Relaxed surfaces of CaNi5 (P6/mmm)

Miller indices refer to the conventional cell with roughly a = 4.9 Å, c = 3.9 Å. A slab's termination, or an adsorbate's site, needn't be the most stable one. Unless it was free, the lattice is the bulk crystal's, which may come from another functional.

A (0001) slab (2 Ca and 10 Ni atoms, net moment 5.5 μB), relaxed in RPBE with the first 6 atoms held:
12
Lattice="4.9954 0 0 -2.4977 4.3261 0 0 0 20.9841" pbc="T T F"
Ca 0 0 6.31
Ni 2.498 1.442 6.306
Ni 0 2.884 6.306
Ni 2.498 0 8.248
Ni -1.249 2.163 8.248
Ni 1.249 2.163 8.248
Ni 2.498 1.442 10.229
Ni 0 2.884 10.229
Ca 0 0 10.31
Ni 2.498 0 12.173
Ni -1.249 2.163 12.173
Ni 1.249 2.163 12.173

A (0001) slab (2 Ca and 10 Ni atoms, net moment 5.5 μB), relaxed in RPBE with the first 6 atoms held:
12
Lattice="4.9954 0 0 -2.4977 4.3261 0 0 0 20.9841" pbc="T T F"
Ni 2.498 0 6.311
Ni -1.249 2.163 6.311
Ni 1.249 2.163 6.311
Ca 0 0 8.248
Ni 2.498 1.442 8.248
Ni 0 2.884 8.248
Ni 2.498 0 10.236
Ni -1.249 2.163 10.236
Ni 1.249 2.163 10.236
Ca 0 0 12.174
Ni 2.498 1.442 12.178
Ni 0 2.884 12.178

A (0001) slab with H added as an adsorbate (2 Ca, 1 H and 10 Ni atoms, net moment 4.7 μB), relaxed in RPBE with the first 6 atoms held:
13
Lattice="4.9954 0 0 -2.4977 4.3261 0 0 0 20.9841" pbc="T T F"
Ni 2.498 0 6.311
Ni -1.249 2.163 6.311
Ni 1.249 2.163 6.311
Ca 0 0 8.248
Ni 2.498 1.442 8.248
Ni 0 2.884 8.248
Ni -1.249 2.163 10.182
Ni 2.498 0 10.265
Ni 1.249 2.163 10.265
Ca 0 0 12.217
Ni 2.624 1.515 12.193
Ni -0.126 2.811 12.193
H -1.249 2.163 13.254

A (0001) slab with H added as an adsorbate (2 Ca, 1 H and 10 Ni atoms, net moment 4.6 μB), relaxed in RPBE with the first 6 atoms held:
13
Lattice="4.9954 0 0 -2.4977 4.3261 0 0 0 20.9841" pbc="T T F"
Ca 0 0 6.31
Ni 2.498 1.442 6.306
Ni 0 2.884 6.306
Ni 2.498 0 8.248
Ni -1.249 2.163 8.248
Ni 1.249 2.163 8.248
Ni 2.498 1.442 10.213
Ni 0 2.884 10.237
Ca 0 0 10.318
Ni -1.245 2.165 12.184
Ni 1.245 2.165 12.184
Ni 0 4.321 12.184
H 2.498 1.442 13.112

A (0001) slab with S added as an adsorbate (2 Ca, 10 Ni and 1 S atoms, net moment 5.5 μB), relaxed in RPBE with the first 6 atoms held:
13
Lattice="4.9954 0 0 -2.4977 4.3261 0 0 0 20.9841" pbc="T T F"
Ni 2.498 0 6.311
Ni -1.249 2.163 6.311
Ni 1.249 2.163 6.311
Ca 0 0 8.248
Ni 2.498 1.442 8.248
Ni 0 2.884 8.248
Ni 2.498 0 10.244
Ni -1.249 2.163 10.244
Ni 1.249 2.163 10.21
Ni 2.471 1.457 12.177
Ni 0.026 2.869 12.177
Ca 0 0 12.512
S 1.249 2.163 13.836

A (0001) slab with S added as an adsorbate (2 Ca, 10 Ni and 1 S atoms, net moment 3.5 μB), relaxed in RPBE with the first 6 atoms held:
13
Lattice="4.9954 0 0 -2.4977 4.3261 0 0 0 20.9841" pbc="T T F"
Ca 0 0 6.31
Ni 2.498 1.442 6.306
Ni 0 2.884 6.306
Ni 2.498 0 8.248
Ni -1.249 2.163 8.248
Ni 1.249 2.163 8.248
Ni 2.498 1.442 10.222
Ni 0 2.884 10.209
Ca 0 0 10.352
Ni 2.498 0.056 12.227
Ni 1.297 2.135 12.227
Ni 3.698 2.135 12.227
S 0 2.884 13.744
